Crystal record: Ti2Zn (P63/mmc)

Ti2Zn was built from Ti2Al (P63/mmc; itself a constructed crystal) by replacing Al by Zn.

How was it computed?
Structure relaxed by r2SCAN in our DFT code. Relaxed separately: the hybrid HSE06 (our DFT code).

Computing times, on virtual CPUs of a shared AMD EPYC server
Method | k-points | One run
r2SCAN (our DFT code) | 9×9×7 | 28 s on 1 CPU
r2SCAN+D3(BJ) (our DFT code) | 9×9×7 | 20 s on 1 CPU
HSE06 (our DFT code) | 7×7×6 | 40 s on 4 CPUs
HISS (our DFT code) | 7×7×6 | 49 s on 4 CPUs
One run is the wall time to compute the 6-atom cell from scratch, at fixed geometry with those k-points, plus any analysis of its bands, orbitals and charges, which differs between methods.

The plasma energy is the unscreened one, from the bands' slopes on the Fermi surface, which was sampled on a fine grid of its own, and not on the k-mesh. It is not the plasmon's energy, which is shifted by transitions between bands. Among metals that have been measured, Drude fits to optical data mostly come within 10% of such values for simple and noble metals. They are up to about 40% lower for transition metals and their compounds, and lower still for strongly correlated ones. The mean over directions is a root mean square. The product ρλ of resistivity and mean free path follows from the Fermi surface alone, which was sampled on a fine grid of its own, and not on the k-mesh. It assumes one mean free path λ for all electrons, and gives neither ρ nor λ by itself. The smaller it is, the less resistivity a thin film's or wire's surfaces add. As a guide to real films it is rough: among metals that have been measured, fits to resistivity against thickness match it for some, and are larger for most, at times tenfold. The mean over directions is a harmonic one, and can be far from the value in any one direction: here the values in the basal plane and along c differ by a factor of up to 1.7. HSE06 tends to make a metal's bands too wide and its moments too large, so a GGA is often nearer to measurement. A review of the runs doubts the Drude plasma energy (mean over directions), resistivity times mean free path, ρλ (mean over directions), formation energy and volume per atom from r2SCAN (our DFT code), r2SCAN+D3(BJ) (our DFT code), HSE06 (our DFT code) and HISS (our DFT code), as a missing or small moment may come from starting with too little spin, or none.

What does the calculation predict?
Method | Formation energy (eV/atom) | Volume per atom (Å³) | Drude plasma energy (mean over directions), in eV | Resistivity times mean free path, ρλ (mean over directions), in 10⁻¹⁶ Ω m²
r2SCAN | −0.116 | 15.96 | 3.62 | 8.7
HSE06 | −0.033 | 16.06 | n/a | n/a

It has no band gap in r2SCAN, and the states at the Fermi level are mainly Ti d. It has none in HSE06 or HISS either.

What is known of its stability?
At 0 K, PBEsol in our DFT code finds an imaginary vibration in a supercell of 108 atoms, which may only come from too few k-points, though PBEsol in the program VASP finds no imaginary vibration at the zone centre.

Where are the atoms?
data_Ti2Zn
_symmetry_space_group_name_H-M 'P63/mmc'
_symmetry_Int_Tables_number 194
_cell_length_a 4.488
_cell_length_b 4.488
_cell_length_c 5.488
_cell_angle_alpha 90
_cell_angle_beta 90
_cell_angle_gamma 120
loop_
_atom_site_label
_atom_site_fract_x
_atom_site_fract_y
_atom_site_fract_z
Zn1 0.6667 0.3333 0.25
Ti1 0 0 0
Ti2 0.3333 0.6667 0.25